Relaxed structures: Pm-3m ScAl3(110) on P42/mnm GeO2(110)

3 cells of ScAl3(110) on 4 of GeO2(110), with [1-10] along [001]; the film is strained by +1.7% and −0.3% in the plane and −0.1% along its normal. The learned potential PET-MAD placed the film on the substrate, for up to three pairs of terminations. DFT then relaxed up to 6 Å on each side of the interface, with the rest of the substrate held and the rest of the film rigid, and the same atoms of each slab alone.

The interface (36 Al, 48 Ge, 96 O and 12 Sc atoms), relaxed in r2SCAN+rVV10:
192
Lattice="5.7505 0 0 0 12.4438 0 0 0 43.2" pbc="T T F"
O 2.872 0.003 6.584
O 5.748 0.003 6.584
O 2.872 6.225 6.584
O 5.748 6.225 6.584
O 1.437 1.957 7.682
O 4.312 1.957 7.682
O 1.436 4.259 7.673
O 4.311 4.259 7.673
Ge 1.435 6.22 7.659
Ge 4.31 6.22 7.659
O 1.437 8.179 7.682
O 4.312 8.179 7.682
O 1.436 10.481 7.673
O 4.311 10.481 7.673
Ge 1.435 12.442 7.659
Ge 4.31 12.442 7.659
Ge 2.874 3.109 7.969
Ge 5.749 3.109 7.969
Ge 2.874 9.331 7.969
Ge 5.749 9.331 7.969
O 0 6.217 9.024
O 2.876 6.217 9.024
O 0 12.438 9.024
O 2.876 12.438 9.024
O 2.875 3.111 9.766
O 5.75 3.111 9.766
O 2.875 9.333 9.766
O 5.75 9.333 9.766
Ge 0 -0.001 10.897
Ge 2.875 -0.001 10.897
Ge 0 6.221 10.897
Ge 2.875 6.221 10.897
O 1.437 1.223 10.95
O 4.312 1.223 10.95
Ge 1.437 3.11 11.005
Ge 4.313 3.11 11.005
O 1.438 4.997 10.954
O 4.313 4.997 10.954
O 1.437 7.445 10.95
O 4.312 7.445 10.95
Ge 1.437 9.332 11.005
Ge 4.313 9.332 11.005
O 1.438 11.219 10.954
O 4.313 11.219 10.954
O 0 3.111 12.162
O 2.875 3.111 12.162
O 0 9.333 12.162
O 2.875 9.333 12.162
O 0 0 12.853
O 2.875 0 12.853
O 0 6.222 12.853
O 2.875 6.222 12.853
Ge 1.438 0 14.063
Ge 4.313 0 14.063
O 1.438 1.901 14.063
O 4.313 1.901 14.063
Ge 0 3.111 14.063
Ge 2.875 3.111 14.063
O 1.438 4.321 14.063
O 4.313 4.321 14.063
Ge 1.438 6.222 14.063
Ge 4.313 6.222 14.063
O 1.438 8.123 14.063
O 4.313 8.123 14.063
Ge 0 9.333 14.063
Ge 2.875 9.333 14.063
O 1.438 10.543 14.063
O 4.313 10.543 14.063
O 0 0 15.273
O 2.875 0 15.273
O 0 6.222 15.273
O 2.875 6.222 15.273
O 0 3.111 15.964
O 2.875 3.111 15.964
O 0 9.333 15.964
O 2.875 9.333 15.964
Ge 0 0 17.174
Ge 2.875 0 17.174
O 1.438 1.21 17.174
O 4.313 1.21 17.174
Ge 1.438 3.111 17.174
Ge 4.313 3.111 17.174
O 1.438 5.012 17.174
O 4.313 5.012 17.174
Ge 0 6.222 17.174
Ge 2.875 6.222 17.174
O 1.438 7.432 17.174
O 4.313 7.432 17.174
Ge 1.438 9.333 17.174
Ge 4.313 9.333 17.174
O 1.438 11.234 17.174
O 4.313 11.234 17.174
O 0 3.111 18.384
O 2.875 3.111 18.384
O 0 9.333 18.384
O 2.875 9.333 18.384
O 0 0 19.075
O 2.875 0 19.075
O 0 6.222 19.075
O 2.875 6.222 19.075
O 1.448 1.894 20.316
O 4.304 1.898 20.318
Ge 0.002 3.09 20.285
Ge 2.875 3.116 20.287
O 1.426 4.298 20.304
O 4.325 4.295 20.305
Ge 1.483 6.212 20.294
Ge 4.268 6.209 20.294
O 1.427 8.14 20.342
O 4.323 8.134 20.339
Ge 2.877 9.322 20.291
Ge 5.749 9.352 20.293
O 1.45 10.529 20.301
O 4.301 10.536 20.298
Ge 1.391 12.436 20.292
Ge 4.359 12.44 20.292
O 0 6.194 21.451
O 2.876 6.212 21.475
O 0 12.418 21.494
O 2.874 12.412 21.483
O 2.877 3.111 22.226
O 0 3.102 22.253
O 2.873 9.388 22.288
O 0 9.459 22.281
Ge 2.876 0.064 23.226
Ge 5.75 6.234 23.212
Ge 1.438 3.143 23.443
Ge 4.314 3.145 23.444
O 1.356 7.433 23.533
O 4.393 7.431 23.534
Ge 1.431 9.299 23.478
Ge 4.317 9.297 23.476
O 1.482 1.219 23.597
O 4.269 1.223 23.597
O 1.372 5.033 23.566
O 4.377 5.036 23.569
O 1.596 11.263 23.853
O 4.154 11.259 23.854
Ge 2.874 6.168 24.174
Ge 5.75 0.108 24.257
O 2.876 3.225 24.647
O 0.001 3.061 24.733
O 5.748 9.308 24.743
O 2.876 9.206 24.788
Sc 2.875 11.087 25.909
Al 5.749 8.413 26.366
Al 0 3.383 26.519
Sc 2.874 7.783 26.47
Sc 2.875 3.477 26.624
Al -0.001 11.774 26.712
Al 1.44 5.605 27.85
Al 4.311 5.604 27.85
Al 1.502 1.309 27.889
Al 4.248 1.31 27.889
Al 1.495 9.788 28.057
Al 4.255 9.788 28.057
Sc 0 3.511 29.33
Sc 0 7.65 29.321
Al 2.875 3.551 29.438
Al 2.875 7.628 29.373
Al 2.875 11.809 29.385
Sc 0 11.811 29.497
Al 1.45 1.444 30.787
Al 4.3 1.444 30.788
Al 1.444 5.577 30.79
Al 4.306 5.577 30.79
Al 1.453 9.707 30.829
Al 4.297 9.707 30.83
Al 0.001 3.499 32.271
Sc 2.874 3.498 32.29
Al 0.001 7.648 32.271
Sc 2.874 7.646 32.29
Al 0.001 11.795 32.271
Sc 2.874 11.794 32.29
Al 1.448 1.425 33.73
Al 4.302 1.425 33.732
Al 1.448 5.573 33.73
Al 4.302 5.572 33.732
Al 1.448 9.721 33.73
Al 4.302 9.72 33.732
Sc 5.749 3.498 35.114
Sc 5.749 7.647 35.114
Sc 5.749 11.794 35.114
Al 2.875 3.501 35.365
Al 2.875 7.648 35.365
Al 2.875 11.796 35.365
Al 1.493 1.427 36.53
Al 4.257 1.428 36.527
Al 1.493 5.575 36.53
Al 4.257 5.576 36.527
Al 1.493 9.723 36.53
Al 4.257 9.724 36.527

The strained slab of Pm-3m ScAl3(110) alone (36 Al and 12 Sc atoms), relaxed in r2SCAN+rVV10:
48
Lattice="5.7505 0 0 0 12.4438 0 0 0 23.04" pbc="T T F"
Al 0 3.674 6.529
Sc 2.875 3.673 6.518
Al 0.001 7.822 6.529
Sc 2.876 7.821 6.517
Al 0 11.97 6.529
Sc 2.875 11.969 6.518
Al 1.429 1.599 7.9
Al 4.322 1.599 7.9
Al 1.429 5.747 7.9
Al 4.321 5.747 7.9
Al 1.429 9.895 7.9
Al 4.322 9.895 7.9
Sc 0 3.673 9.432
Al 2.876 3.673 9.393
Sc 0 7.821 9.432
Al 2.876 7.821 9.393
Sc 0 11.969 9.432
Al 2.876 11.969 9.393
Al 1.458 1.598 10.802
Al 4.293 1.598 10.803
Al 1.458 5.746 10.802
Al 4.293 5.746 10.803
Al 1.458 9.894 10.802
Al 4.293 9.894 10.803
Al 0.002 3.673 12.276
Sc 2.875 3.671 12.295
Al 0.002 7.821 12.276
Sc 2.875 7.819 12.295
Al 0.002 11.969 12.276
Sc 2.875 11.967 12.295
Al 1.448 1.598 13.735
Al 4.302 1.598 13.737
Al 1.448 5.746 13.735
Al 4.302 5.746 13.737
Al 1.448 9.894 13.735
Al 4.302 9.894 13.737
Sc 5.75 3.672 15.119
Sc 5.75 7.82 15.119
Sc 5.75 11.968 15.119
Al 2.875 3.674 15.369
Al 2.875 7.822 15.369
Al 2.875 11.97 15.369
Al 1.493 1.601 16.535
Al 4.258 1.601 16.532
Al 1.493 5.748 16.535
Al 4.258 5.75 16.532
Al 1.493 9.896 16.535
Al 4.258 9.897 16.532

The interface (36 Al, 48 Ge, 96 O and 12 Sc atoms), relaxed in r2SCAN+rVV10:
192
Lattice="5.7505 0 0 0 12.4438 0 0 0 43.2" pbc="T T F"
O 2.872 0.003 6.562
O 5.748 0.003 6.562
O 2.872 6.225 6.562
O 5.748 6.225 6.562
Ge 1.435 6.22 7.636
Ge 4.31 6.22 7.636
Ge 1.435 12.442 7.636
Ge 4.31 12.442 7.636
O 1.437 1.957 7.66
O 4.312 1.957 7.66
O 1.436 4.259 7.651
O 4.311 4.259 7.651
O 1.437 8.179 7.66
O 4.312 8.179 7.66
O 1.436 10.481 7.651
O 4.311 10.481 7.651
Ge 2.874 3.109 7.946
Ge 5.749 3.109 7.946
Ge 2.874 9.331 7.946
Ge 5.749 9.331 7.946
O 0 6.217 9.002
O 2.876 6.217 9.002
O 0 12.438 9.002
O 2.876 12.438 9.002
O 2.875 3.111 9.743
O 5.75 3.111 9.743
O 2.875 9.333 9.743
O 5.75 9.333 9.743
Ge 0 -0.001 10.874
Ge 2.875 -0.001 10.874
O 1.437 1.223 10.928
O 4.312 1.223 10.928
O 1.438 4.997 10.932
O 4.313 4.997 10.932
Ge 0 6.221 10.874
Ge 2.875 6.221 10.874
O 1.437 7.445 10.928
O 4.312 7.445 10.928
O 1.438 11.219 10.932
O 4.313 11.219 10.932
Ge 1.437 3.11 10.983
Ge 4.313 3.11 10.983
Ge 1.437 9.332 10.983
Ge 4.313 9.332 10.983
O 0 3.111 12.139
O 2.875 3.111 12.139
O 0 9.333 12.139
O 2.875 9.333 12.139
O 0 0 12.83
O 2.875 0 12.83
O 0 6.222 12.83
O 2.875 6.222 12.83
Ge 1.438 0 14.04
Ge 4.313 0 14.04
O 1.438 1.901 14.04
O 4.313 1.901 14.04
Ge 0 3.111 14.04
Ge 2.875 3.111 14.04
O 1.438 4.321 14.04
O 4.313 4.321 14.04
Ge 1.438 6.222 14.04
Ge 4.313 6.222 14.04
O 1.438 8.123 14.04
O 4.313 8.123 14.04
Ge 0 9.333 14.04
Ge 2.875 9.333 14.04
O 1.438 10.543 14.04
O 4.313 10.543 14.04
O 0 0 15.25
O 2.875 0 15.25
O 0 6.222 15.25
O 2.875 6.222 15.25
O 0 3.111 15.941
O 2.875 3.111 15.941
O 0 9.333 15.941
O 2.875 9.333 15.941
Ge 0 0 17.151
Ge 2.875 0 17.151
O 1.438 1.21 17.151
O 4.313 1.21 17.151
Ge 1.438 3.111 17.151
Ge 4.313 3.111 17.151
O 1.438 5.012 17.151
O 4.313 5.012 17.151
Ge 0 6.222 17.151
Ge 2.875 6.222 17.151
O 1.438 7.432 17.151
O 4.313 7.432 17.151
Ge 1.438 9.333 17.151
Ge 4.313 9.333 17.151
O 1.438 11.234 17.151
O 4.313 11.234 17.151
O 0 3.111 18.361
O 2.875 3.111 18.361
O 0 9.333 18.361
O 2.875 9.333 18.361
O 0 0 19.052
O 2.875 0 19.052
O 0 6.222 19.052
O 2.875 6.222 19.052
Ge 1.437 0 20.222
Ge 4.312 0 20.222
O 1.438 1.887 20.287
O 4.316 1.887 20.288
Ge 0.002 3.124 20.287
Ge 2.877 3.111 20.271
O 1.448 4.303 20.279
O 4.307 4.304 20.278
Ge 1.395 6.222 20.276
Ge 4.357 6.223 20.275
O 1.443 8.141 20.279
O 4.302 8.142 20.279
Ge 2.873 9.333 20.272
Ge 5.748 9.32 20.287
O 1.434 10.557 20.288
O 4.311 10.557 20.292
O 2.878 6.221 21.446
O 2.874 0 21.461
O 0.001 6.221 21.457
O 5.748 12.442 21.452
O 2.876 3.098 22.211
O 5.749 3.113 22.22
O 0.001 9.332 22.219
O 2.879 9.346 22.213
Ge 2.886 6.222 23.228
Ge 2.871 -0.001 23.281
Ge 5.746 12.441 23.258
Ge 1.44 3.143 23.444
Ge 1.441 9.299 23.444
O 1.421 1.181 23.488
O 4.32 1.183 23.487
Ge 4.305 3.142 23.451
Ge 4.309 9.3 23.452
O 1.423 11.26 23.49
O 4.318 11.258 23.488
O 1.5 5.02 23.553
O 4.262 5.018 23.557
O 1.5 7.422 23.554
O 4.263 7.424 23.557
Ge 0.015 6.221 24.126
O 2.862 2.981 24.669
O 0.001 3.054 24.664
O 0.004 9.39 24.667
O 2.864 9.47 24.665
Al 2.855 2.288 26.389
Al 5.726 2.315 26.383
Al 5.726 10.13 26.384
Al 2.856 10.158 26.388
Al 5.732 6.223 26.644
Al 2.829 6.223 26.767
Al 1.41 0.001 27.283
Sc 4.286 0.001 27.774
Al 1.395 4.155 27.801
Al 1.395 8.29 27.801
Sc 4.274 4.165 28.106
Sc 4.274 8.28 28.106
Al 2.836 2.045 29.332
Al 5.714 2.05 29.338
Al 2.836 10.401 29.332
Al 5.714 10.395 29.338
Al 2.832 6.223 29.474
Al 5.722 6.223 29.464
Sc 1.398 0.001 30.755
Al 4.271 0.001 30.759
Sc 1.394 4.12 30.813
Sc 1.394 8.325 30.813
Al 4.267 4.114 30.868
Al 4.267 8.332 30.868
Al 2.825 2.075 32.293
Al 5.714 2.074 32.292
Al 2.825 6.223 32.293
Al 5.714 6.222 32.292
Al 2.825 10.371 32.293
Al 5.714 10.37 32.292
Al 1.395 0.004 33.735
Sc 4.268 0.001 33.666
Sc 4.268 4.149 33.666
Al 1.395 4.152 33.735
Al 1.395 8.3 33.735
Sc 4.268 8.296 33.666
Al 2.848 2.076 35.226
Al 5.698 2.077 35.225
Al 2.848 6.224 35.226
Al 5.698 6.225 35.225
Al 2.848 10.372 35.226
Al 5.698 10.373 35.225
Sc 1.395 0.003 36.616
Al 4.273 0.003 36.58
Sc 1.395 4.151 36.616
Al 4.273 4.151 36.58
Sc 1.395 8.299 36.616
Al 4.273 8.299 36.58

The strained slab of Pm-3m ScAl3(110) alone (36 Al and 12 Sc atoms), relaxed in r2SCAN+rVV10:
48
Lattice="5.7505 0 0 0 12.4438 0 0 0 23.04" pbc="T T F"
Al 0.024 2.071 6.512
Al 2.822 2.071 6.513
Al 0.024 6.219 6.512
Al 2.822 6.219 6.513
Al 0.024 10.367 6.512
Al 2.822 10.367 6.513
Al 1.423 4.145 7.641
Al 1.423 8.293 7.641
Al 1.423 12.441 7.641
Sc 4.299 4.144 7.902
Sc 4.299 8.292 7.902
Sc 4.299 12.44 7.902
Al 0.003 2.07 9.292
Al 2.845 2.07 9.292
Al 0.003 6.218 9.292
Al 2.845 6.218 9.292
Al 0.003 10.366 9.292
Al 2.845 10.366 9.292
Sc 1.424 4.144 10.742
Al 4.299 4.144 10.738
Sc 1.424 8.292 10.742
Al 4.299 8.292 10.738
Sc 1.424 12.44 10.742
Al 4.299 12.44 10.738
Al 2.855 2.07 12.213
Al 5.744 2.069 12.212
Al 2.855 6.218 12.213
Al 5.744 6.217 12.212
Al 2.855 10.366 12.213
Al 5.744 10.365 12.212
Sc 4.298 4.144 13.586
Sc 4.298 8.292 13.586
Sc 4.298 12.44 13.586
Al 1.425 4.147 13.654
Al 1.425 8.295 13.654
Al 1.425 12.443 13.654
Al 2.878 2.071 15.145
Al 5.728 2.072 15.144
Al 2.878 6.219 15.145
Al 5.728 6.22 15.144
Al 2.878 10.367 15.145
Al 5.728 10.368 15.144
Sc 1.425 4.146 16.535
Al 4.303 4.146 16.499
Sc 1.425 8.294 16.535
Al 4.303 8.294 16.499
Sc 1.425 12.442 16.535
Al 4.303 12.442 16.499
